Relaxed structures from a DFT study of the fcc Al(111) / 8 C atoms per nm² / fcc Al(111) junction

They can include metastable forms and reference structures, such as a clean host or a free molecule. Learned potentials proposed many of the starting structures, and made any amorphous part.

The stack (Al90C5), relaxed in r2SCAN under constraints:
95
Lattice="8.4739 0 0 -4.237 7.3387 0 0 0 35" pbc="T T F"
Al 0 1.631 6.5
Al 2.825 1.631 6.5
Al 5.649 1.631 6.5
Al -1.412 4.077 6.5
Al 1.412 4.077 6.5
Al 4.237 4.077 6.5
Al -2.825 6.523 6.5
Al 0 6.523 6.5
Al 2.825 6.523 6.5
Al 1.412 0.815 8.806
Al 4.237 0.815 8.806
Al 7.062 0.815 8.806
Al 0 3.262 8.806
Al 2.825 3.262 8.806
Al 5.649 3.262 8.806
Al -1.412 5.708 8.806
Al 1.412 5.708 8.806
Al 4.237 5.708 8.806
Al 2.816 0.012 11.115
Al 5.659 0.008 11.104
Al -1.412 2.453 11.104
Al 1.428 2.451 11.128
Al 4.231 2.461 11.141
Al 0.005 4.89 11.102
Al 2.838 4.891 11.129
Al 5.638 4.898 11.139
Al -4.228 7.334 11.123
Al 0.012 1.625 13.407
Al 5.641 1.636 13.403
Al -1.42 4.082 13.4
Al 1.426 4.075 13.425
Al -0.003 6.523 13.351
Al 2.831 6.508 13.425
Al 2.834 1.632 13.47
Al 4.245 4.068 13.535
Al -2.819 6.51 13.468
Al 7.062 0.806 15.639
Al 0 3.253 15.641
Al 1.367 5.726 15.694
Al 4.268 0.728 15.764
Al 1.379 0.825 15.75
Al 5.739 3.199 15.838
Al -1.332 5.712 15.759
Al 2.823 3.251 15.863
Al 4.236 5.699 15.861
C 8.424 0.041 16.935
C 1.341 2.453 16.938
C 4.294 2.32 16.998
C -2.695 4.889 16.996
C 2.711 4.947 16.967
Al -0.099 1.675 18.083
Al 1.349 4.079 18.137
Al 4.228 4.07 18.119
Al 2.783 6.559 18.138
Al 2.777 1.615 18.174
Al -2.847 6.553 18.175
Al 5.636 1.585 18.301
Al -1.388 4.096 18.298
Al -0.023 6.526 18.33
Al 2.803 3.258 20.442
Al 4.216 5.703 20.443
Al 1.382 0.816 20.478
Al 7.066 0.802 20.537
Al -0.003 3.237 20.536
Al 5.623 3.26 20.515
Al 1.411 5.691 20.534
Al 4.212 0.813 20.565
Al -1.44 5.701 20.56
Al 1.407 2.43 22.807
Al 4.212 2.445 22.819
Al 7.045 2.432 22.834
Al -0.012 4.873 22.835
Al 2.818 4.871 22.807
Al 5.617 4.877 22.82
Al -1.441 7.331 22.841
Al 1.404 7.324 22.835
Al 4.227 7.317 22.809
Al -0.013 1.621 25.138
Al 2.812 1.621 25.138
Al 5.637 1.621 25.138
Al -1.425 4.067 25.138
Al 1.4 4.067 25.138
Al 4.224 4.067 25.138
Al -2.837 6.514 25.138
Al -0.013 6.514 25.138
Al 2.812 6.514 25.138
Al 1.4 0.806 27.444
Al 4.224 0.806 27.444
Al 7.049 0.806 27.444
Al -0.013 3.252 27.444
Al 2.812 3.252 27.444
Al 5.637 3.252 27.444
Al -1.425 5.698 27.444
Al 1.4 5.698 27.444
Al 4.224 5.698 27.444

The stack (Al90C5), relaxed in r2SCAN under constraints:
95
Lattice="8.4739 0 0 -4.237 7.3387 0 0 0 35" pbc="T T F"
Al 0 1.631 6.5
Al 2.825 1.631 6.5
Al 5.649 1.631 6.5
Al -1.412 4.077 6.5
Al 1.412 4.077 6.5
Al 4.237 4.077 6.5
Al -2.825 6.523 6.5
Al 0 6.523 6.5
Al 2.825 6.523 6.5
Al 1.412 0.815 8.806
Al 4.237 0.815 8.806
Al 7.062 0.815 8.806
Al 0 3.262 8.806
Al 2.825 3.262 8.806
Al 5.649 3.262 8.806
Al -1.412 5.708 8.806
Al 1.412 5.708 8.806
Al 4.237 5.708 8.806
Al 2.824 0.008 11.1
Al 5.66 0.007 11.127
Al 8.465 0.007 11.111
Al -1.41 2.453 11.125
Al 1.405 2.462 11.134
Al 4.238 2.46 11.108
Al 0.003 4.896 11.108
Al 2.826 4.898 11.138
Al 5.643 4.89 11.132
Al -0.002 1.639 13.438
Al 2.822 1.644 13.393
Al 5.651 1.627 13.434
Al -1.419 4.076 13.433
Al -2.835 6.517 13.39
Al 0.008 6.519 13.391
Al 1.421 4.074 13.464
Al 4.232 4.086 13.465
Al 2.816 6.516 13.463
Al 1.438 0.795 15.677
Al 4.209 0.796 15.666
Al 7.007 0.802 15.747
Al 5.661 3.308 15.749
Al -1.415 5.735 15.667
Al 0.033 3.219 15.75
Al 2.884 3.223 15.808
Al 1.349 5.67 15.803
Al 4.234 5.775 15.806
C 7.057 2.442 16.947
C 1.462 2.354 16.971
C 2.82 4.89 16.994
C -2.775 4.979 16.969
C 1.306 7.336 16.97
Al -0.003 1.557 18.135
Al 5.586 1.662 18.138
Al -1.353 4.11 18.132
Al 1.424 4.024 18.191
Al 4.27 4.113 18.19
Al 2.77 6.531 18.194
Al 2.822 1.597 18.273
Al -2.799 6.538 18.263
Al -0.028 6.537 18.275
Al 4.245 0.814 20.549
Al 7.052 0.816 20.477
Al -0.006 3.247 20.475
Al 2.817 3.256 20.508
Al 5.657 3.258 20.476
Al -1.416 5.688 20.547
Al 1.414 5.705 20.507
Al 4.235 5.693 20.502
Al 1.401 0.815 20.551
Al 1.404 2.442 22.809
Al 4.238 2.437 22.833
Al 7.061 2.434 22.803
Al -0.001 4.872 22.833
Al 2.825 4.879 22.815
Al 5.64 4.87 22.806
Al -1.414 7.325 22.84
Al 1.421 7.326 22.814
Al 4.226 7.325 22.829
Al -0.003 1.624 25.134
Al 2.822 1.624 25.134
Al 5.647 1.624 25.134
Al -1.415 4.071 25.134
Al 1.41 4.071 25.134
Al 4.234 4.071 25.134
Al -2.827 6.517 25.134
Al -0.003 6.517 25.134
Al 2.822 6.517 25.134
Al 1.41 0.809 27.441
Al 4.234 0.809 27.441
Al 7.059 0.809 27.441
Al -0.003 3.255 27.441
Al 2.822 3.255 27.441
Al 5.647 3.255 27.441
Al -1.415 5.701 27.441
Al 1.41 5.701 27.441
Al 4.234 5.701 27.441

The stack (Al90C5), relaxed in r2SCAN under constraints:
95
Lattice="8.4739 0 0 -4.237 7.3387 0 0 0 35" pbc="T T F"
Al 0 1.631 6.5
Al 2.825 1.631 6.5
Al 5.649 1.631 6.5
Al -1.412 4.077 6.5
Al 1.412 4.077 6.5
Al 4.237 4.077 6.5
Al -2.825 6.523 6.5
Al 0 6.523 6.5
Al 2.825 6.523 6.5
Al 1.412 0.815 8.806
Al 4.237 0.815 8.806
Al 7.062 0.815 8.806
Al 0 3.262 8.806
Al 2.825 3.262 8.806
Al 5.649 3.262 8.806
Al -1.412 5.708 8.806
Al 1.412 5.708 8.806
Al 4.237 5.708 8.806
Al -0.008 0.014 11.107
Al 2.831 0.014 11.107
Al 5.649 0.021 11.132
Al -1.415 2.458 11.134
Al 1.412 2.453 11.131
Al 4.239 2.458 11.134
Al -0.005 4.897 11.114
Al 2.829 4.897 11.114
Al 5.649 4.886 11.131
Al -0.005 1.639 13.44
Al 2.828 1.639 13.44
Al 1.411 4.068 13.408
Al -2.826 6.513 13.384
Al 0.005 6.527 13.403
Al 2.818 6.527 13.403
Al 5.648 1.626 13.493
Al -1.416 4.067 13.463
Al 4.239 4.067 13.463
Al 1.411 0.837 15.675
Al 1.411 5.636 15.718
Al -1.426 5.767 15.695
Al 4.248 5.767 15.695
Al 4.235 0.769 15.766
Al 7.061 0.769 15.766
Al 0.013 3.263 15.785
Al 2.809 3.263 15.785
Al 5.648 3.267 15.852
C -1.373 2.43 16.961
C 1.411 2.43 16.961
C 4.194 2.43 16.961
C -2.826 5.001 16.955
C 1.411 7.198 16.967
Al 0.013 1.597 18.138
Al 2.809 1.597 18.138
Al 5.648 1.593 18.07
Al 1.411 4.023 18.247
Al -1.413 4.091 18.156
Al 4.235 4.091 18.156
Al 0.011 6.432 18.227
Al 2.81 6.432 18.227
Al -2.826 6.563 18.204
Al 5.647 3.234 20.429
Al 1.41 0.792 20.514
Al 4.238 0.792 20.459
Al 7.057 0.793 20.459
Al -0.006 3.221 20.482
Al 2.827 3.221 20.482
Al -1.42 5.672 20.519
Al 1.41 5.686 20.538
Al 4.241 5.672 20.519
Al 1.41 2.407 22.791
Al 4.237 2.401 22.789
Al 7.057 2.401 22.789
Al -0.01 4.846 22.816
Al 2.83 4.846 22.816
Al 5.647 4.838 22.791
Al -1.41 7.301 22.809
Al 1.41 7.312 22.792
Al 4.23 7.301 22.809
Al -0.003 1.597 25.116
Al 2.822 1.597 25.116
Al 5.646 1.597 25.116
Al -1.415 4.043 25.116
Al 1.409 4.043 25.116
Al 4.234 4.043 25.116
Al -2.827 6.49 25.116
Al -0.003 6.49 25.116
Al 2.822 6.49 25.116
Al 1.409 0.782 27.423
Al 4.234 0.782 27.423
Al 7.059 0.782 27.423
Al -0.003 3.228 27.423
Al 2.822 3.228 27.423
Al 5.646 3.228 27.423
Al -1.415 5.674 27.423
Al 1.409 5.674 27.423
Al 4.234 5.674 27.423

The stack (Al90C5), relaxed in r2SCAN under constraints:
95
Lattice="8.4739 0 0 -4.237 7.3387 0 0 0 35" pbc="T T F"
Al 0 1.631 6.5
Al 2.825 1.631 6.5
Al 5.649 1.631 6.5
Al -1.412 4.077 6.5
Al 1.412 4.077 6.5
Al 4.237 4.077 6.5
Al -2.825 6.523 6.5
Al 0 6.523 6.5
Al 2.825 6.523 6.5
Al 1.412 0.815 8.806
Al 4.237 0.815 8.806
Al 7.062 0.815 8.806
Al 0 3.262 8.806
Al 2.825 3.262 8.806
Al 5.649 3.262 8.806
Al -1.412 5.708 8.806
Al 1.412 5.708 8.806
Al 4.237 5.708 8.806
Al -0.007 0.018 11.134
Al 2.82 0.009 11.108
Al 5.665 0.015 11.134
Al -1.405 2.443 11.131
Al 1.399 2.447 11.132
Al 4.241 2.447 11.102
Al -2.818 4.903 11.11
Al 0.002 4.893 11.106
Al 2.819 4.908 11.11
Al 4.233 4.077 13.349
Al 2.819 1.651 13.406
Al -1.404 4.068 13.422
Al 1.427 4.063 13.405
Al -2.832 6.537 13.422
Al 0.009 6.533 13.405
Al 0.006 1.636 13.545
Al 5.664 1.635 13.467
Al 2.833 6.535 13.472
Al -1.409 5.709 15.643
Al 4.214 0.813 15.687
Al 5.605 3.308 15.725
Al 4.246 5.643 15.737
Al 1.405 5.678 15.705
Al 1.463 0.825 15.815
Al 0.046 3.301 15.819
Al 2.91 3.304 15.813
Al 7.056 0.816 15.893
C 1.534 2.499 17.049
C -1.477 2.569 16.994
C -4.17 7.226 16.992
C 1.312 7.286 16.955
C -1.402 5.737 17.603
Al 0.012 1.638 18.142
Al 5.581 1.643 18.162
Al 2.797 6.462 18.16
Al 2.868 1.716 18.374
Al -1.459 4 18.403
Al 1.504 4.073 18.351
Al 4.208 4.062 18.436
Al -2.938 6.524 18.417
Al 0.102 6.574 18.392
Al 7.055 0.807 20.481
Al 1.406 0.823 20.586
Al 4.245 0.806 20.648
Al 0.011 3.254 20.579
Al 1.409 5.71 20.649
Al 5.641 3.245 20.652
Al 2.82 3.256 20.693
Al 4.221 5.703 20.658
Al -1.413 5.702 20.804
Al 8.457 0.002 22.923
Al 7.07 2.415 22.922
Al 1.429 7.333 22.922
Al 2.816 0.012 22.987
Al 1.4 2.427 22.957
Al 4.239 2.428 22.988
Al 0.014 4.857 22.979
Al 2.818 4.888 22.994
Al 5.637 4.867 22.986
Al -0.001 1.623 25.274
Al 2.824 1.623 25.274
Al 5.649 1.623 25.274
Al -1.413 4.07 25.274
Al 1.412 4.07 25.274
Al 4.236 4.07 25.274
Al -2.825 6.516 25.274
Al -0.001 6.516 25.274
Al 2.824 6.516 25.274
Al 1.412 0.808 27.58
Al 4.236 0.808 27.58
Al 7.061 0.808 27.58
Al -0.001 3.254 27.58
Al 2.824 3.254 27.58
Al 5.649 3.254 27.58
Al -1.413 5.7 27.58
Al 1.412 5.7 27.58
Al 4.236 5.7 27.58

The stack (Al89C5), relaxed in r2SCAN under constraints:
94
Lattice="8.4739 0 0 -4.237 7.3387 0 0 0 35" pbc="T T F"
Al 0 1.631 6.5
Al 2.825 1.631 6.5
Al 5.649 1.631 6.5
Al -1.412 4.077 6.5
Al 1.412 4.077 6.5
Al 4.237 4.077 6.5
Al -2.825 6.523 6.5
Al 0 6.523 6.5
Al 2.825 6.523 6.5
Al 1.412 0.815 8.806
Al 4.237 0.815 8.806
Al 7.062 0.815 8.806
Al 0 3.262 8.806
Al 2.825 3.262 8.806
Al 5.649 3.262 8.806
Al -1.412 5.708 8.806
Al 1.412 5.708 8.806
Al 4.237 5.708 8.806
Al 2.813 0.008 11.105
Al 5.656 0.009 11.11
Al 1.422 2.447 11.13
Al 7.053 2.454 11.106
Al -0.003 4.894 11.093
Al 2.835 4.892 11.133
Al 5.636 4.897 11.129
Al -4.231 7.331 11.11
Al 4.234 2.454 11.155
Al 0 6.521 13.336
Al -0.005 1.621 13.417
Al -1.419 4.076 13.38
Al 1.425 4.08 13.397
Al 2.83 6.531 13.443
Al 2.835 1.617 13.452
Al 5.683 1.601 13.454
Al 4.261 4.067 13.511
Al -2.836 6.522 13.455
Al 0.025 3.257 15.623
Al 4.262 0.707 15.709
Al 1.296 0.818 15.744
Al -1.345 5.716 15.704
Al 1.364 5.719 15.677
Al 2.872 3.243 15.809
Al 5.818 3.176 15.81
Al 4.251 5.769 15.873
C 4.375 2.287 16.932
C 1.4 2.451 16.89
C -2.673 4.877 16.949
C 2.744 4.944 16.908
C 0.055 0.009 17.052
Al -0.102 1.692 17.978
Al 2.829 1.607 18.125
Al 1.399 4.071 18.1
Al 4.272 4.054 18.066
Al 2.814 6.573 18.071
Al -1.346 4.072 18.215
Al -2.763 6.512 18.179
Al 5.659 1.59 18.312
Al 0.029 6.525 18.264
Al 2.852 3.243 20.395
Al 4.253 5.683 20.424
Al 1.435 0.811 20.459
Al 4.25 0.8 20.536
Al 7.107 0.792 20.514
Al 0.04 3.217 20.471
Al 5.669 3.258 20.476
Al -1.389 5.683 20.508
Al 1.454 5.681 20.478
Al -1.385 2.426 22.789
Al 1.447 2.425 22.766
Al 4.254 2.436 22.778
Al -2.809 4.867 22.778
Al 0.032 4.86 22.788
Al 2.857 4.856 22.763
Al -4.208 7.306 22.78
Al -1.4 7.314 22.796
Al 1.443 7.31 22.794
Al 0.028 1.608 25.095
Al 2.853 1.608 25.095
Al 5.678 1.608 25.095
Al -1.384 4.054 25.095
Al 1.441 4.054 25.095
Al 4.265 4.054 25.095
Al -2.796 6.5 25.095
Al 0.028 6.5 25.095
Al 2.853 6.5 25.095
Al 1.441 0.792 27.401
Al 4.265 0.792 27.401
Al 7.09 0.792 27.401
Al 0.028 3.239 27.401
Al 2.853 3.239 27.401
Al 5.678 3.239 27.401
Al -1.384 5.685 27.401
Al 1.441 5.685 27.401
Al 4.265 5.685 27.401

The stack (Al90C5), relaxed in r2SCAN under constraints:
95
Lattice="8.4739 0 0 -4.237 7.3387 0 0 0 35" pbc="T T F"
Al 0 1.631 6.5
Al 2.825 1.631 6.5
Al 5.649 1.631 6.5
Al -1.412 4.077 6.5
Al 1.412 4.077 6.5
Al 4.237 4.077 6.5
Al -2.825 6.523 6.5
Al 0 6.523 6.5
Al 2.825 6.523 6.5
Al 1.412 0.815 8.806
Al 4.237 0.815 8.806
Al 7.062 0.815 8.806
Al 0 3.262 8.806
Al 2.825 3.262 8.806
Al 5.649 3.262 8.806
Al -1.412 5.708 8.806
Al 1.412 5.708 8.806
Al 4.237 5.708 8.806
Al 2.838 0.005 11.105
Al 8.459 0.005 11.105
Al 4.241 2.448 11.129
Al 7.056 2.448 11.129
Al 1.412 2.456 11.117
Al 0.004 4.893 11.135
Al 2.819 4.893 11.135
Al 5.649 4.885 11.096
Al 1.412 7.335 11.131
Al -2.826 6.518 13.344
Al -0.004 1.629 13.415
Al 2.826 1.629 13.415
Al -1.412 4.075 13.434
Al 4.234 4.075 13.434
Al 5.648 1.63 13.46
Al 1.411 4.081 13.47
Al 0.002 6.517 13.453
Al 2.82 6.517 13.453
Al 1.411 0.751 15.693
Al 4.235 0.806 15.746
Al 7.061 0.806 15.746
Al 5.648 3.205 15.724
Al -1.469 5.705 15.705
Al 4.291 5.705 15.706
Al 0.016 3.283 15.771
Al 2.805 3.283 15.771
Al 1.411 5.713 15.864
C -1.325 2.414 16.94
C 4.146 2.414 16.94
C 5.648 0.002 16.951
C -0.091 4.928 16.963
C 2.912 4.928 16.963
Al 5.648 1.629 18.038
Al -1.432 4.059 18.131
Al 4.253 4.059 18.131
Al 0.054 1.637 18.197
Al 2.767 1.637 18.197
Al 1.411 4.137 18.179
Al -0.002 6.536 18.157
Al 2.824 6.536 18.157
Al -2.826 6.591 18.209
Al 4.238 0.826 20.45
Al 7.055 0.826 20.45
Al 5.647 3.262 20.433
Al 1.41 5.712 20.442
Al -0.005 3.268 20.469
Al 2.824 3.268 20.468
Al -1.412 5.714 20.488
Al 4.232 5.714 20.488
Al 1.41 0.825 20.558
Al 2.836 0 22.797
Al 5.646 0.008 22.771
Al 8.456 0 22.797
Al 1.409 2.459 22.806
Al 4.238 2.45 22.767
Al 7.054 2.45 22.767
Al 0.001 4.895 22.774
Al 2.817 4.895 22.774
Al 5.646 4.888 22.786
Al -0.004 1.636 25.097
Al 2.821 1.636 25.097
Al 5.645 1.636 25.097
Al -1.416 4.082 25.097
Al 1.409 4.082 25.097
Al 4.233 4.082 25.097
Al -2.828 6.528 25.097
Al -0.004 6.528 25.097
Al 2.821 6.528 25.097
Al 1.409 0.821 27.403
Al 4.233 0.821 27.403
Al 7.058 0.821 27.403
Al -0.004 3.267 27.403
Al 2.821 3.267 27.403
Al 5.645 3.267 27.403
Al -1.416 5.713 27.403
Al 1.409 5.713 27.403
Al 4.233 5.713 27.403

The stack (Al89C5), relaxed in r2SCAN under constraints:
94
Lattice="8.4739 0 0 -4.237 7.3387 0 0 0 35" pbc="T T F"
Al 0 1.631 6.5
Al 2.825 1.631 6.5
Al 5.649 1.631 6.5
Al -1.412 4.077 6.5
Al 1.412 4.077 6.5
Al 4.237 4.077 6.5
Al -2.825 6.523 6.5
Al 0 6.523 6.5
Al 2.825 6.523 6.5
Al 1.412 0.815 8.806
Al 4.237 0.815 8.806
Al 7.062 0.815 8.806
Al 0 3.262 8.806
Al 2.825 3.262 8.806
Al 5.649 3.262 8.806
Al -1.412 5.708 8.806
Al 1.412 5.708 8.806
Al 4.237 5.708 8.806
Al 5.659 0.002 11.143
Al 7.055 2.446 11.104
Al 1.399 2.46 11.103
Al 4.243 2.465 11.104
Al 0.002 4.905 11.109
Al 2.83 4.914 11.144
Al 5.632 4.908 11.131
Al -1.419 7.335 11.098
Al 4.225 7.336 11.138
Al 2.816 1.638 13.313
Al -0.019 1.628 13.418
Al 5.623 1.621 13.416
Al -1.429 4.089 13.417
Al 1.406 4.094 13.42
Al -0.006 6.55 13.416
Al 4.227 4.092 13.476
Al -2.845 6.527 13.472
Al 2.811 6.534 13.557
Al 1.433 0.853 15.684
Al 2.811 3.223 15.698
Al 5.64 3.224 15.729
Al -0.005 3.262 15.658
Al -1.395 5.72 15.704
Al 4.124 0.87 15.805
Al 7 0.859 15.826
Al 1.352 5.723 15.82
Al 4.247 5.704 15.907
C 0.067 0.126 16.997
C 5.497 0.064 17.048
C -2.706 4.829 16.974
C 2.759 4.774 17.006
C 0.076 3.24 17.624
Al 2.789 6.545 18.141
Al 4.269 4.014 18.174
Al -2.752 6.539 18.166
Al 0.013 1.52 18.429
Al 5.475 1.637 18.353
Al -1.459 4.098 18.373
Al 1.539 4.121 18.449
Al -0.1 6.685 18.379
Al 4.248 5.705 20.484
Al 1.454 0.806 20.588
Al 4.222 0.832 20.649
Al 7.039 0.82 20.587
Al 2.86 3.233 20.599
Al 5.662 3.269 20.636
Al -1.413 5.697 20.647
Al 1.402 5.73 20.597
Al 0.013 3.254 20.793
Al 2.834 4.894 22.887
Al 5.627 4.893 22.911
Al 1.418 7.328 22.921
Al 4.23 7.321 22.883
Al 1.424 2.428 22.972
Al 4.235 2.449 22.968
Al 7.043 2.424 22.968
Al 0 4.908 22.975
Al -1.419 7.326 22.966
Al -0.008 1.631 25.254
Al 2.817 1.631 25.254
Al 5.641 1.631 25.254
Al -1.42 4.078 25.254
Al 1.404 4.078 25.254
Al 4.229 4.078 25.254
Al -2.833 6.524 25.254
Al -0.008 6.524 25.254
Al 2.817 6.524 25.254
Al 1.404 0.816 27.561
Al 4.229 0.816 27.561
Al 7.054 0.816 27.561
Al -0.008 3.262 27.561
Al 2.817 3.262 27.561
Al 5.641 3.262 27.561
Al -1.42 5.708 27.561
Al 1.404 5.708 27.561
Al 4.229 5.708 27.561

The stack (Al90C5), relaxed in r2SCAN under constraints:
95
Lattice="8.4739 0 0 -4.237 7.3387 0 0 0 35" pbc="T T F"
Al 0 1.631 6.5
Al 2.825 1.631 6.5
Al 5.649 1.631 6.5
Al -1.412 4.077 6.5
Al 1.412 4.077 6.5
Al 4.237 4.077 6.5
Al -2.825 6.523 6.5
Al 0 6.523 6.5
Al 2.825 6.523 6.5
Al 1.412 0.815 8.806
Al 4.237 0.815 8.806
Al 7.062 0.815 8.806
Al 0 3.262 8.806
Al 2.825 3.262 8.806
Al 5.649 3.262 8.806
Al -1.412 5.708 8.806
Al 1.412 5.708 8.806
Al 4.237 5.708 8.806
Al 2.819 0.006 11.109
Al 5.655 0.01 11.137
Al 7.044 2.447 11.104
Al 1.415 2.453 11.107
Al 4.239 2.462 11.136
Al -0.001 4.903 11.108
Al 2.83 4.907 11.138
Al 5.629 4.9 11.127
Al 4.223 7.333 11.126
Al -0.015 1.627 13.385
Al 2.836 1.64 13.406
Al -1.43 4.079 13.388
Al 1.42 4.088 13.411
Al -2.841 6.519 13.434
Al 0.006 6.54 13.406
Al 5.627 1.626 13.462
Al 4.225 4.078 13.503
Al 2.812 6.523 13.505
Al -0.013 3.258 15.623
Al 1.418 0.856 15.651
Al -1.376 5.696 15.651
Al 4.152 0.772 15.848
Al 7.023 0.832 15.769
Al 2.794 3.223 15.803
Al 5.642 3.23 15.771
Al 1.358 5.704 15.804
Al 4.236 5.714 15.825
C 0.063 0.125 16.957
C 4.198 2.405 17.008
C 2.714 4.832 16.992
C -2.689 4.896 16.961
C 1.35 7.33 17.005
Al 4.247 4.079 18.096
Al 2.827 6.536 18.093
Al -2.725 6.588 18.117
Al 5.619 1.615 18.195
Al 0.055 1.734 18.157
Al 1.368 4.05 18.246
Al -1.3 4.076 18.161
Al 2.843 1.633 18.297
Al 0.012 6.537 18.298
Al 0.024 0 20.487
Al 5.685 0.004 20.546
Al -1.399 2.449 20.469
Al 1.439 2.457 20.544
Al 4.266 2.462 20.547
Al -2.805 4.906 20.49
Al 0.023 4.902 20.547
Al 2.862 4.908 20.514
Al 2.849 0.006 20.563
Al 1.434 0.823 22.842
Al 4.267 0.826 22.835
Al 7.096 0.831 22.817
Al 0.021 3.263 22.844
Al 2.856 3.281 22.831
Al 5.682 3.275 22.823
Al -1.39 5.714 22.843
Al 1.451 5.715 22.834
Al 4.266 5.721 22.808
Al 0.025 1.633 25.142
Al 2.849 1.633 25.142
Al 5.674 1.633 25.142
Al -1.388 4.079 25.142
Al 1.437 4.079 25.142
Al 4.262 4.079 25.142
Al -2.8 6.525 25.142
Al 0.025 6.525 25.142
Al 2.849 6.525 25.142
Al 0.025 0.002 27.448
Al 2.849 0.002 27.448
Al 5.674 0.002 27.448
Al -1.388 2.448 27.448
Al 1.437 2.448 27.448
Al 4.262 2.448 27.448
Al -2.8 4.894 27.448
Al 0.025 4.894 27.448
Al 2.849 4.894 27.448

The stack (Al90C5), relaxed in r2SCAN under constraints:
95
Lattice="8.4739 0 0 -4.237 7.3387 0 0 0 35" pbc="T T F"
Al 0 1.631 6.5
Al 2.825 1.631 6.5
Al 5.649 1.631 6.5
Al -1.412 4.077 6.5
Al 1.412 4.077 6.5
Al 4.237 4.077 6.5
Al -2.825 6.523 6.5
Al 0 6.523 6.5
Al 2.825 6.523 6.5
Al 1.412 0.815 8.806
Al 4.237 0.815 8.806
Al 7.062 0.815 8.806
Al 0 3.262 8.806
Al 2.825 3.262 8.806
Al 5.649 3.262 8.806
Al -1.412 5.708 8.806
Al 1.412 5.708 8.806
Al 4.237 5.708 8.806
Al -0.001 0.003 11.115
Al -1.413 2.451 11.107
Al 1.412 2.451 11.107
Al 4.236 2.45 11.108
Al 0 4.893 11.139
Al 2.824 4.887 11.123
Al 5.649 4.887 11.123
Al -1.408 7.337 11.116
Al 1.407 7.337 11.116
Al -0.001 1.635 13.384
Al 2.826 1.63 13.402
Al 5.647 1.63 13.402
Al -2.82 6.515 13.405
Al -0.001 6.507 13.43
Al 2.819 6.516 13.405
Al -1.407 4.081 13.459
Al 1.406 4.081 13.459
Al 4.236 4.091 13.483
Al 1.404 0.833 15.655
Al 7.066 0.833 15.655
Al 4.235 0.902 15.702
Al -0.003 3.174 15.827
Al 2.883 3.194 15.784
Al 5.587 3.194 15.783
Al 4.234 5.777 15.76
Al -1.422 5.738 15.853
Al 1.417 5.738 15.853
C -2.847 6.615 16.945
C 2.841 6.615 16.945
C -1.487 4 16.978
C 1.481 4 16.977
C -0.003 6.686 16.956
Al -0.003 0.137 18.099
Al 2.801 0.089 18.143
Al 5.667 0.089 18.143
Al -0.003 4.928 18.116
Al 2.855 4.949 18.17
Al 5.614 4.949 18.17
Al 1.44 2.459 18.284
Al 4.234 2.495 18.321
Al 7.028 2.459 18.284
Al -1.415 5.757 20.441
Al 1.409 5.757 20.441
Al 1.405 0.843 20.537
Al 4.234 0.843 20.536
Al 7.062 0.843 20.537
Al -0.003 3.317 20.505
Al 4.234 5.768 20.479
Al 2.818 3.314 20.553
Al 5.65 3.314 20.553
Al -0.003 1.681 22.833
Al 2.819 1.672 22.84
Al 5.648 1.672 22.84
Al -1.406 4.139 22.813
Al 1.4 4.139 22.813
Al 4.234 4.137 22.835
Al -2.825 6.566 22.809
Al -0.003 6.564 22.811
Al 2.818 6.566 22.809
Al -0.004 0.037 25.138
Al 2.821 0.037 25.138
Al 5.646 0.037 25.138
Al -1.416 2.483 25.138
Al 1.409 2.483 25.138
Al 4.233 2.483 25.138
Al -2.828 4.93 25.138
Al -0.004 4.93 25.138
Al 2.821 4.93 25.138
Al 1.409 0.853 27.445
Al 4.233 0.853 27.445
Al 7.058 0.853 27.445
Al -0.004 3.299 27.445
Al 2.821 3.299 27.445
Al 5.646 3.299 27.445
Al -1.416 5.745 27.445
Al 1.409 5.745 27.445
Al 4.233 5.745 27.445

The stack (Al90C5), relaxed in r2SCAN under constraints:
95
Lattice="8.4739 0 0 -4.237 7.3387 0 0 0 35" pbc="T T F"
Al 0 1.631 6.5
Al 2.825 1.631 6.5
Al 5.649 1.631 6.5
Al -1.412 4.077 6.5
Al 1.412 4.077 6.5
Al 4.237 4.077 6.5
Al -2.825 6.523 6.5
Al 0 6.523 6.5
Al 2.825 6.523 6.5
Al 1.412 0.815 8.806
Al 4.237 0.815 8.806
Al 7.062 0.815 8.806
Al 0 3.262 8.806
Al 2.825 3.262 8.806
Al 5.649 3.262 8.806
Al -1.412 5.708 8.806
Al 1.412 5.708 8.806
Al 4.237 5.708 8.806
Al 0 0.014 11.118
Al 2.817 0.005 11.094
Al 5.652 0.007 11.092
Al -1.408 2.463 11.118
Al 1.402 2.454 11.12
Al 4.236 2.46 11.094
Al -2.819 4.902 11.124
Al 0.002 4.893 11.116
Al 2.821 4.898 11.121
Al 2.813 1.626 13.389
Al 5.654 1.633 13.391
Al 4.235 4.072 13.437
Al -2.828 6.513 13.443
Al 0.003 6.507 13.393
Al 2.824 6.518 13.438
Al -0.009 1.634 13.466
Al -1.403 4.075 13.467
Al 1.405 4.058 13.47
Al 2.853 0.008 15.692
Al 5.621 0.017 15.679
Al 4.232 2.41 15.681
Al 8.418 0.002 15.762
Al 1.408 2.371 15.817
Al 6.996 2.477 15.818
Al 2.838 4.835 15.765
Al -2.792 4.931 15.765
Al 0.062 4.922 15.822
C 6.959 0.809 16.983
C 2.873 3.166 16.984
C -0.005 3.253 17.008
C 4.232 5.701 16.964
C -1.363 5.787 16.986
Al 4.296 4.033 18.146
Al 2.76 6.482 18.15
Al -2.828 6.585 18.149
Al -0.052 1.613 18.205
Al 1.445 4.031 18.202
Al -1.401 4.119 18.204
Al 2.851 1.609 18.276
Al 5.623 1.604 18.284
Al -0.005 6.546 18.283
Al 7.062 2.441 20.517
Al 1.409 2.453 20.515
Al -0.007 4.891 20.52
Al 2.831 4.889 20.488
Al 5.643 4.9 20.486
Al 4.228 7.332 20.489
Al 4.234 2.46 20.558
Al -1.424 7.331 20.563
Al 1.42 7.334 20.56
Al 1.4 0.825 22.841
Al 7.07 0.825 22.825
Al -0.001 3.27 22.826
Al 2.815 3.281 22.817
Al 5.648 3.278 22.843
Al -1.421 5.708 22.821
Al 1.413 5.714 22.844
Al 4.235 5.717 22.813
Al 4.235 0.826 22.851
Al -0.003 1.64 25.144
Al 2.821 1.64 25.144
Al 5.646 1.64 25.144
Al -1.416 4.086 25.144
Al 1.409 4.086 25.144
Al 4.234 4.086 25.144
Al -2.828 6.532 25.144
Al -0.003 6.532 25.144
Al 2.821 6.532 25.144
Al -0.003 0.009 27.45
Al 2.821 0.009 27.45
Al 5.646 0.009 27.45
Al -1.416 2.455 27.45
Al 1.409 2.455 27.45
Al 4.234 2.455 27.45
Al -2.828 4.901 27.45
Al -0.003 4.901 27.45
Al 2.821 4.901 27.45
